Relaxed surfaces of Mg2Ni12P7 (P-6)

Miller indices refer to the conventional cell with roughly a = 9.0 Å, c = 3.5 Å. A slab's termination, or an adsorbate's site, needn't be the most stable one. Unless it was free, the lattice is the bulk crystal's, which may come from another functional.

A (12-31) slab (8 Mg, 48 Ni and 28 P atoms), relaxed in RPBE with the first 42 atoms held:
84
Lattice="9.8125 0 0 1.6019 11.5164 0 0 0 22.6542" pbc="T T F"
P 5.747 7.269 9.459
Ni 1.089 1.984 9.562
P 9.85 4.022 9.618
Ni 7.683 0.033 9.778
P 6.571 2.108 9.761
Mg 7.169 4.872 9.996
Ni 3.703 8.295 10.017
Ni 3.868 11.105 9.956
Ni 5.985 9.461 10.094
Ni 10.122 6.289 10.192
Ni 7.891 7.733 10.2
Ni 4.621 3.173 10.332
Ni 4.354 5.733 10.287
Mg 10.754 9.117 10.379
Ni 5.019 0.527 10.544
P 9.735 0.346 10.626
Ni 2.146 4.203 10.638
Ni 8.601 2.369 10.651
P 2.924 1.846 10.762
P 8.097 9.973 10.766
P 2.353 6.734 10.895
P 4.425 9.705 11.759
Ni 9.58 4.42 11.861
P 8.528 6.458 11.917
Ni 6.361 2.469 12.078
P 5.25 4.544 12.06
Ni 0.944 2.025 12.255
Mg 5.847 7.309 12.295
Ni 2.381 10.732 12.317
Ni 3.061 0.381 12.394
Ni 8.8 8.725 12.492
Ni 6.569 10.17 12.499
Ni 3.299 5.609 12.631
Ni 3.033 8.169 12.586
Mg 7.83 0.037 12.679
Ni 3.698 2.963 12.843
P 8.414 2.782 12.926
Ni 10.637 6.64 12.937
Ni 7.28 4.805 12.951
P 5.173 0.893 13.065
P 1.602 4.282 13.062
P 10.844 9.171 13.195
P 7.134 4.863 7.105
P 1.442 1.62 7.322
Ni 3.996 11.143 7.386
P 9.441 11.2 7.427
Mg 8.517 2.434 7.718
Ni 10.523 9.246 7.712
Ni 5.205 5.723 7.929
Ni 7.316 6.989 7.868
Ni 5.05 8.784 7.903
Ni 5.975 0.759 8.037
Ni 5.818 3.306 8.046
Ni 1.642 3.8 7.973
Ni 9.16 5.275 7.972
Mg 2.229 6.601 8.13
P 2.878 9.374 8.139
P 5.924 10.877 8.293
Ni 1.695 11.479 8.317
P 9.383 7.528 8.368
Ni 8.022 9.674 8.397
Ni 3.479 1.723 8.456
P 3.728 4.213 8.466
P 1.548 0.645 14.179
Ni 8.376 6.846 14.253
P 7.226 8.89 14.333
Ni 5.043 4.872 14.412
Ni 9.247 1.543 14.499
Ni 9.438 4.462 14.474
P 3.904 6.985 14.454
Mg 4.524 9.733 14.58
Ni 3.7 1.171 14.726
Ni 1.722 2.82 14.667
Ni 7.519 11.099 14.708
Ni 1.688 10.638 14.783
Mg 6.484 2.455 14.935
Ni 6.011 7.171 14.946
Ni 1.966 7.99 14.887
Ni 9.36 9.317 14.918
Ni 2.366 5.351 14.964
P 3.77 3.311 15.329
P 7.144 5.194 15.255
P 10.267 6.457 15.337
P 7.944 0.027 15.502

A (12-31) slab (8 Mg, 48 Ni and 28 P atoms), relaxed in RPBE with the first 48 atoms held:
84
Lattice="9.8125 0 0 1.6019 11.5164 0 0 0 22.6542" pbc="T T F"
P 7.944 0.027 5.903
P 3.77 3.311 6.075
P 7.144 5.194 6.15
P 10.267 6.457 6.067
Ni 2.366 5.351 6.44
Mg 6.484 2.455 6.47
Ni 6.011 7.171 6.458
Ni 1.966 7.99 6.517
Ni 9.36 9.317 6.486
Ni 1.688 10.638 6.621
Ni 3.7 1.171 6.678
Ni 1.722 2.82 6.738
Ni 7.519 11.099 6.696
Mg 4.524 9.733 6.824
Ni 9.247 1.543 6.906
Ni 9.438 4.462 6.93
Ni 5.043 4.872 6.992
P 3.904 6.985 6.95
P 7.226 8.89 7.072
P 1.548 0.645 7.225
Ni 8.376 6.846 7.151
P 10.844 9.171 8.209
P 5.173 0.893 8.339
P 1.602 4.282 8.342
P 8.414 2.782 8.479
Ni 7.28 4.805 8.453
Ni 10.637 6.64 8.467
Ni 3.698 2.963 8.561
Mg 7.83 0.037 8.726
Ni 3.299 5.609 8.773
Ni 3.033 8.169 8.818
Ni 8.8 8.725 8.912
Ni 6.569 10.17 8.905
Ni 3.061 0.381 9.011
Ni 0.944 2.025 9.149
Mg 5.847 7.309 9.109
Ni 2.381 10.732 9.088
Ni 6.361 2.469 9.326
P 5.25 4.544 9.344
Ni 9.58 4.42 9.543
P 8.528 6.458 9.487
P 4.425 9.705 9.645
P 2.353 6.734 10.509
P 2.924 1.846 10.642
P 8.097 9.973 10.638
P 9.735 0.346 10.778
Ni 8.601 2.369 10.753
Ni 2.146 4.203 10.766
Ni 5.005 0.585 10.828
Mg 10.765 9.115 11.039
Ni 4.613 3.203 11.079
Ni 4.318 5.752 11.108
Ni 10.109 6.323 11.208
Ni 7.878 7.755 11.166
Ni 5.996 9.561 11.282
Ni 3.745 11.097 11.328
Ni 3.65 8.337 11.361
Mg 7.179 4.894 11.474
Ni 7.716 0.032 11.583
P 6.569 2.085 11.651
Ni 1.066 1.94 11.791
P 9.887 4.014 11.807
P 5.733 7.322 12.002
Ni 3.481 1.722 12.938
P 3.733 4.218 12.942
P 9.384 7.531 13.026
Ni 8.023 9.681 13.001
P 5.94 10.903 13.119
Ni 1.675 11.477 13.102
Mg 2.221 6.583 13.265
P 2.852 9.376 13.26
Ni 5.996 0.76 13.367
Ni 5.83 3.3 13.361
Ni 1.656 3.765 13.425
Ni 9.18 5.273 13.44
Ni 5.227 5.709 13.457
Ni 7.334 6.982 13.526
Ni 5.031 8.839 13.467
Mg 8.522 2.433 13.689
Ni 10.509 9.243 13.708
Ni 3.986 11.151 13.949
P 9.438 11.2 13.978
P 1.427 1.61 14.057
P 7.148 4.861 14.317

A (12-31) slab with C added as an adsorbate (1 C, 8 Mg, 48 Ni and 28 P atoms), relaxed in RPBE with the first 47 atoms held:
85
Lattice="9.8125 0 0 1.6019 11.5164 0 0 0 22.6542" pbc="T T F"
P 7.134 4.863 5.855
P 1.442 1.62 6.072
Ni 3.996 11.143 6.136
P 9.441 11.2 6.177
Mg 8.517 2.434 6.468
Ni 10.523 9.246 6.462
Ni 7.316 6.989 6.618
Ni 1.642 3.8 6.723
Ni 9.16 5.275 6.722
Ni 5.205 5.723 6.679
Ni 5.05 8.784 6.653
Ni 5.975 0.759 6.787
Ni 5.818 3.306 6.796
Mg 2.229 6.601 6.88
P 2.878 9.374 6.889
P 5.924 10.877 7.043
P 9.383 7.528 7.118
Ni 8.022 9.674 7.147
Ni 1.695 11.479 7.067
Ni 3.479 1.723 7.206
P 3.728 4.213 7.216
P 5.747 7.269 8.209
Ni 1.089 1.984 8.312
P 9.85 4.022 8.368
Ni 7.683 0.033 8.528
P 6.571 2.108 8.511
Mg 7.169 4.872 8.746
Ni 3.868 11.105 8.706
Ni 3.703 8.295 8.767
Ni 5.985 9.461 8.844
Ni 10.122 6.289 8.942
Ni 7.891 7.733 8.95
Ni 4.354 5.733 9.037
Ni 4.621 3.173 9.082
Mg 10.754 9.117 9.129
Ni 5.019 0.527 9.294
P 9.735 0.346 9.376
Ni 8.601 2.369 9.401
Ni 2.146 4.203 9.388
P 2.924 1.846 9.512
P 8.097 9.973 9.516
P 2.353 6.734 9.645
P 4.425 9.705 10.509
Ni 9.58 4.42 10.611
P 8.528 6.458 10.667
Ni 6.361 2.469 10.828
P 5.25 4.544 10.81
Ni 0.87 1.925 11.035
Mg 5.861 7.325 11.031
Ni 2.398 10.698 11.026
Ni 3.059 0.37 11.137
Ni 8.753 8.694 11.205
Ni 3.332 5.638 11.333
Ni 3.042 8.165 11.304
Ni 6.57 10.151 11.271
Mg 7.863 0.033 11.461
Ni 3.617 3.062 11.481
Ni 10.627 6.672 11.55
P 8.432 2.818 11.69
Ni 7.256 4.835 11.707
P 5.172 0.873 11.842
P 1.591 4.252 11.802
P 10.847 9.122 11.921
P 1.517 0.639 12.928
Ni 8.332 6.815 12.96
P 7.233 8.891 13.116
Ni 9.447 4.49 13.201
Ni 5.007 4.899 13.174
P 3.904 6.966 13.184
Ni 9.195 1.511 13.262
Mg 4.503 9.704 13.294
Ni 3.659 1.235 13.41
Ni 1.676 2.82 13.428
Ni 7.726 11.078 13.409
Ni 1.695 10.577 13.498
Ni 2.004 7.957 13.602
Mg 6.404 2.526 13.687
Ni 2.301 5.357 13.659
Ni 5.99 7.19 13.696
Ni 9.429 9.069 13.707
C 7.618 0.67 13.957
P 7.107 5.218 14.017
P 10.231 6.524 14.042
P 3.729 3.335 14.066
P 9.825 10.905 14.984

A (12-31) slab with C added as an adsorbate (1 C, 8 Mg, 48 Ni and 28 P atoms), relaxed in RPBE with the first 47 atoms held:
85
Lattice="9.8125 0 0 1.6019 11.5164 0 0 0 22.6542" pbc="T T F"
P 7.134 4.863 5.855
P 1.442 1.62 6.072
Ni 3.996 11.143 6.136
P 9.441 11.2 6.177
Mg 8.517 2.434 6.468
Ni 10.523 9.246 6.462
Ni 7.316 6.989 6.618
Ni 1.642 3.8 6.723
Ni 9.16 5.275 6.722
Ni 5.205 5.723 6.679
Ni 5.05 8.784 6.653
Ni 5.975 0.759 6.787
Ni 5.818 3.306 6.796
Mg 2.229 6.601 6.88
P 2.878 9.374 6.889
P 5.924 10.877 7.043
P 9.383 7.528 7.118
Ni 8.022 9.674 7.147
Ni 1.695 11.479 7.067
Ni 3.479 1.723 7.206
P 3.728 4.213 7.216
P 5.747 7.269 8.209
Ni 1.089 1.984 8.312
P 9.85 4.022 8.368
Ni 7.683 0.033 8.528
P 6.571 2.108 8.511
Mg 7.169 4.872 8.746
Ni 3.868 11.105 8.706
Ni 3.703 8.295 8.767
Ni 5.985 9.461 8.844
Ni 10.122 6.289 8.942
Ni 7.891 7.733 8.95
Ni 4.354 5.733 9.037
Ni 4.621 3.173 9.082
Mg 10.754 9.117 9.129
Ni 5.019 0.527 9.294
P 9.735 0.346 9.376
Ni 8.601 2.369 9.401
Ni 2.146 4.203 9.388
P 2.924 1.846 9.512
P 8.097 9.973 9.516
P 2.353 6.734 9.645
P 4.425 9.705 10.509
Ni 9.58 4.42 10.611
P 8.528 6.458 10.667
Ni 6.361 2.469 10.828
P 5.25 4.544 10.81
Ni 0.904 1.964 11.028
Mg 5.848 7.323 11.021
Ni 3.075 0.361 11.141
Ni 2.385 10.732 11.076
Ni 8.766 8.69 11.204
Ni 3.329 5.64 11.335
Ni 3.035 8.177 11.294
Ni 6.58 10.14 11.28
Mg 7.876 0.086 11.399
Ni 3.618 3.059 11.49
Ni 10.627 6.676 11.552
P 8.409 2.865 11.673
Ni 7.244 4.861 11.691
P 1.591 4.255 11.81
P 5.202 0.847 11.886
P 10.848 9.132 11.933
P 1.491 0.625 12.931
Ni 8.321 6.779 12.958
P 7.22 8.846 13.093
Ni 9.431 4.458 13.218
Ni 5.006 4.875 13.167
P 3.893 6.963 13.18
Ni 9.216 1.655 13.268
Mg 4.487 9.701 13.274
Ni 3.652 1.203 13.42
Ni 1.695 2.817 13.426
Ni 7.849 10.993 13.385
Ni 11.222 10.727 13.492
Ni 2.01 7.982 13.596
Mg 6.481 2.452 13.663
Ni 2.287 5.37 13.662
Ni 5.98 7.158 13.69
Ni 9.42 8.93 13.749
C 7.872 0.462 13.856
P 7.1 5.177 14.015
P 10.224 6.545 14.042
P 3.755 3.304 14.051
P 9.556 10.741 15.113

A (12-31) slab with C added as an adsorbate (1 C, 8 Mg, 48 Ni and 28 P atoms), relaxed in RPBE with the first 47 atoms held:
85
Lattice="9.8125 0 0 1.6019 11.5164 0 0 0 22.6542" pbc="T T F"
P 7.134 4.863 5.855
P 1.442 1.62 6.072
Ni 3.996 11.143 6.136
P 9.441 11.2 6.177
Mg 8.517 2.434 6.468
Ni 10.523 9.246 6.462
Ni 7.316 6.989 6.618
Ni 1.642 3.8 6.723
Ni 9.16 5.275 6.722
Ni 5.205 5.723 6.679
Ni 5.05 8.784 6.653
Ni 5.975 0.759 6.787
Ni 5.818 3.306 6.796
Mg 2.229 6.601 6.88
P 2.878 9.374 6.889
P 5.924 10.877 7.043
P 9.383 7.528 7.118
Ni 8.022 9.674 7.147
Ni 1.695 11.479 7.067
Ni 3.479 1.723 7.206
P 3.728 4.213 7.216
P 5.747 7.269 8.209
Ni 1.089 1.984 8.312
P 9.85 4.022 8.368
Ni 7.683 0.033 8.528
P 6.571 2.108 8.511
Mg 7.169 4.872 8.746
Ni 3.868 11.105 8.706
Ni 3.703 8.295 8.767
Ni 5.985 9.461 8.844
Ni 10.122 6.289 8.942
Ni 7.891 7.733 8.95
Ni 4.354 5.733 9.037
Ni 4.621 3.173 9.082
Mg 10.754 9.117 9.129
Ni 5.019 0.527 9.294
P 9.735 0.346 9.376
Ni 8.601 2.369 9.401
Ni 2.146 4.203 9.388
P 2.924 1.846 9.512
P 8.097 9.973 9.516
P 2.353 6.734 9.645
P 4.425 9.705 10.509
Ni 9.58 4.42 10.611
P 8.528 6.458 10.667
Ni 6.361 2.469 10.828
P 5.25 4.544 10.81
Ni 0.927 1.943 11.004
Mg 5.852 7.32 11.011
Ni 2.411 10.688 11.008
Ni 3.071 0.374 11.137
Ni 8.751 8.678 11.205
Ni 6.561 10.148 11.25
Ni 3.331 5.628 11.328
Ni 3.028 8.17 11.345
Mg 7.846 0.032 11.451
Ni 3.69 3.031 11.516
Ni 10.643 6.633 11.517
P 8.416 2.831 11.729
P 1.622 4.205 11.75
Ni 7.27 4.89 11.717
P 5.179 0.891 11.837
P 10.834 9.129 11.924
P 1.548 0.622 12.919
P 7.245 8.874 13.073
Ni 9.548 4.533 13.201
Ni 5.006 4.906 13.178
Ni 8.513 6.866 13.163
P 3.872 6.979 13.194
Ni 9.255 1.545 13.259
Mg 4.525 9.713 13.293
Ni 1.729 2.796 13.399
Ni 7.54 11.078 13.446
Ni 3.702 1.188 13.454
Ni 1.666 10.627 13.476
Ni 2.244 5.345 13.625
Ni 1.841 7.873 13.598
Mg 6.472 2.474 13.689
Ni 6 7.178 13.659
Ni 9.369 9.277 13.75
C 10.325 6.192 13.897
P 7.129 5.229 14.005
P 3.764 3.317 14.057
P 7.943 0.047 14.257
P 9.93 7.464 15.056

A (12-31) slab (8 Mg, 48 Ni and 28 P atoms), relaxed in RPBE with the first 47 atoms held:
84
Lattice="9.8125 0 0 1.6019 11.5164 0 0 0 22.6542" pbc="T T F"
P 7.134 4.863 5.855
P 1.442 1.62 6.072
Ni 3.996 11.143 6.136
P 9.441 11.2 6.177
Mg 8.517 2.434 6.468
Ni 10.523 9.246 6.462
Ni 7.316 6.989 6.618
Ni 1.642 3.8 6.723
Ni 9.16 5.275 6.722
Ni 5.205 5.723 6.679
Ni 5.05 8.784 6.653
Ni 5.975 0.759 6.787
Ni 5.818 3.306 6.796
Mg 2.229 6.601 6.88
P 2.878 9.374 6.889
P 5.924 10.877 7.043
P 9.383 7.528 7.118
Ni 8.022 9.674 7.147
Ni 1.695 11.479 7.067
Ni 3.479 1.723 7.206
P 3.728 4.213 7.216
P 5.747 7.269 8.209
Ni 1.089 1.984 8.312
P 9.85 4.022 8.368
Ni 7.683 0.033 8.528
P 6.571 2.108 8.511
Mg 7.169 4.872 8.746
Ni 3.868 11.105 8.706
Ni 3.703 8.295 8.767
Ni 5.985 9.461 8.844
Ni 10.122 6.289 8.942
Ni 7.891 7.733 8.95
Ni 4.354 5.733 9.037
Ni 4.621 3.173 9.082
Mg 10.754 9.117 9.129
Ni 5.019 0.527 9.294
P 9.735 0.346 9.376
Ni 8.601 2.369 9.401
Ni 2.146 4.203 9.388
P 2.924 1.846 9.512
P 8.097 9.973 9.516
P 2.353 6.734 9.645
P 4.425 9.705 10.509
Ni 9.58 4.42 10.611
P 8.528 6.458 10.667
Ni 6.361 2.469 10.828
P 5.25 4.544 10.81
Ni 0.927 1.953 11.01
Mg 5.857 7.322 11.019
Ni 2.411 10.689 11.009
Ni 3.068 0.377 11.141
Ni 8.769 8.678 11.188
Ni 3.335 5.633 11.333
Ni 3.06 8.163 11.326
Ni 6.558 10.146 11.252
Mg 7.841 0.022 11.447
Ni 3.665 3.042 11.507
Ni 10.64 6.652 11.555
P 8.416 2.809 11.717
Ni 7.254 4.867 11.69
P 5.174 0.891 11.836
P 1.597 4.248 11.796
P 10.86 9.117 11.943
P 1.552 0.638 12.923
Ni 8.391 6.843 13.008
P 7.229 8.879 13.071
Ni 9.404 4.436 13.226
Ni 5.041 4.875 13.165
P 3.913 6.975 13.188
Ni 9.25 1.531 13.26
Mg 4.524 9.725 13.319
Ni 1.714 2.814 13.411
Ni 3.701 1.208 13.454
Ni 1.695 10.619 13.495
Ni 7.526 11.082 13.455
Ni 1.961 7.943 13.617
Ni 9.364 9.301 13.63
Mg 6.483 2.457 13.697
Ni 2.375 5.336 13.666
Ni 6.015 7.169 13.687
P 7.143 5.195 14.009
P 3.757 3.328 14.069
P 10.275 6.411 14.062
P 7.953 0.003 14.246

A (12-31) slab with O added as an adsorbate (8 Mg, 48 Ni, 1 O and 28 P atoms), relaxed in RPBE with the first 47 atoms held:
85
Lattice="9.8125 0 0 1.6019 11.5164 0 0 0 22.6542" pbc="T T F"
P 7.134 4.863 5.855
P 1.442 1.62 6.072
Ni 3.996 11.143 6.136
P 9.441 11.2 6.177
Mg 8.517 2.434 6.468
Ni 10.523 9.246 6.462
Ni 7.316 6.989 6.618
Ni 1.642 3.8 6.723
Ni 9.16 5.275 6.722
Ni 5.205 5.723 6.679
Ni 5.05 8.784 6.653
Ni 5.975 0.759 6.787
Ni 5.818 3.306 6.796
Mg 2.229 6.601 6.88
P 2.878 9.374 6.889
P 5.924 10.877 7.043
P 9.383 7.528 7.118
Ni 8.022 9.674 7.147
Ni 1.695 11.479 7.067
Ni 3.479 1.723 7.206
P 3.728 4.213 7.216
P 5.747 7.269 8.209
Ni 1.089 1.984 8.312
P 9.85 4.022 8.368
Ni 7.683 0.033 8.528
P 6.571 2.108 8.511
Mg 7.169 4.872 8.746
Ni 3.868 11.105 8.706
Ni 3.703 8.295 8.767
Ni 5.985 9.461 8.844
Ni 10.122 6.289 8.942
Ni 7.891 7.733 8.95
Ni 4.354 5.733 9.037
Ni 4.621 3.173 9.082
Mg 10.754 9.117 9.129
Ni 5.019 0.527 9.294
P 9.735 0.346 9.376
Ni 8.601 2.369 9.401
Ni 2.146 4.203 9.388
P 2.924 1.846 9.512
P 8.097 9.973 9.516
P 2.353 6.734 9.645
P 4.425 9.705 10.509
Ni 9.58 4.42 10.611
P 8.528 6.458 10.667
Ni 6.361 2.469 10.828
P 5.25 4.544 10.81
Ni 0.95 1.952 11
Mg 5.858 7.327 11.04
Ni 2.412 10.702 11.016
Ni 3.089 0.377 11.15
Ni 8.744 8.663 11.21
Ni 3.307 5.637 11.307
Ni 3.048 8.177 11.323
Ni 6.569 10.154 11.255
Mg 7.829 0.014 11.445
Ni 3.697 3.028 11.506
Ni 10.619 6.689 11.543
P 8.418 2.802 11.735
Ni 7.271 4.84 11.728
P 1.627 4.229 11.771
P 5.202 0.903 11.869
P 10.848 9.117 11.934
P 1.589 0.608 12.935
Ni 9.641 4.487 13.138
Ni 4.966 4.974 13.084
Ni 8.343 6.789 13.102
P 7.225 8.878 13.096
Ni 9.296 1.471 13.203
P 3.87 7.013 13.183
Mg 4.543 9.732 13.329
Ni 1.767 2.787 13.397
Ni 3.745 1.209 13.48
Ni 1.722 10.584 13.504
Ni 7.545 11.077 13.476
Ni 1.93 7.958 13.629
Ni 9.374 9.272 13.649
Ni 2.339 5.356 13.654
Ni 5.957 7.222 13.751
P 6.975 5.239 13.942
Mg 6.567 2.376 13.973
P 3.793 3.348 14.03
P 10.261 6.444 14.132
P 9.594 11.494 14.244
O 7.3 4.04 14.914

A (12-31) slab with O added as an adsorbate (8 Mg, 48 Ni, 1 O and 28 P atoms), relaxed in RPBE with the first 48 atoms held:
85
Lattice="9.8125 0 0 1.6019 11.5164 0 0 0 22.6542" pbc="T T F"
P 7.944 0.027 5.903
P 3.77 3.311 6.075
P 7.144 5.194 6.15
P 10.267 6.457 6.067
Ni 2.366 5.351 6.44
Mg 6.484 2.455 6.47
Ni 6.011 7.171 6.458
Ni 1.966 7.99 6.517
Ni 9.36 9.317 6.486
Ni 1.688 10.638 6.621
Ni 3.7 1.171 6.678
Ni 1.722 2.82 6.738
Ni 7.519 11.099 6.696
Mg 4.524 9.733 6.824
Ni 9.247 1.543 6.906
Ni 9.438 4.462 6.93
Ni 5.043 4.872 6.992
P 3.904 6.985 6.95
P 7.226 8.89 7.072
P 1.548 0.645 7.225
Ni 8.376 6.846 7.151
P 10.844 9.171 8.209
P 5.173 0.893 8.339
P 1.602 4.282 8.342
P 8.414 2.782 8.479
Ni 7.28 4.805 8.453
Ni 10.637 6.64 8.467
Ni 3.698 2.963 8.561
Mg 7.83 0.037 8.726
Ni 3.299 5.609 8.773
Ni 3.033 8.169 8.818
Ni 8.8 8.725 8.912
Ni 6.569 10.17 8.905
Ni 3.061 0.381 9.011
Ni 0.944 2.025 9.149
Mg 5.847 7.309 9.109
Ni 2.381 10.732 9.088
Ni 6.361 2.469 9.326
P 5.25 4.544 9.344
Ni 9.58 4.42 9.543
P 8.528 6.458 9.487
P 4.425 9.705 9.645
P 2.353 6.734 10.509
P 2.924 1.846 10.642
P 8.097 9.973 10.638
P 9.735 0.346 10.778
Ni 8.601 2.369 10.753
Ni 2.146 4.203 10.766
Ni 4.992 0.588 10.87
Mg 10.777 9.12 11.049
Ni 4.618 3.198 11.092
Ni 4.317 5.742 11.112
Ni 10.109 6.34 11.201
Ni 7.881 7.759 11.17
Ni 6.004 9.544 11.269
Ni 3.816 11.123 11.315
Ni 3.666 8.328 11.36
Mg 7.165 4.882 11.484
Ni 7.709 0.042 11.578
P 6.579 2.091 11.683
Ni 1.051 1.952 11.819
P 9.854 4.013 11.811
P 5.728 7.321 11.991
Ni 3.439 1.766 12.993
P 3.747 4.212 12.96
P 9.363 7.551 13.021
Ni 8.026 9.693 13.016
Ni 1.722 11.365 12.997
P 5.946 10.919 13.092
Mg 2.22 6.591 13.259
P 2.88 9.327 13.284
Ni 6.014 0.767 13.398
Ni 5.835 3.298 13.396
Ni 1.662 3.85 13.377
Ni 9.13 5.325 13.386
Ni 5.234 5.711 13.453
Ni 5.08 8.836 13.475
Ni 7.305 7.04 13.552
Ni 10.525 9.218 13.741
P 9.471 11.194 13.947
P 1.378 1.49 13.975
Mg 8.463 2.5 14.022
Ni 4.003 11.112 13.992
P 7.14 4.9 14.344
O 0.465 2.339 14.97
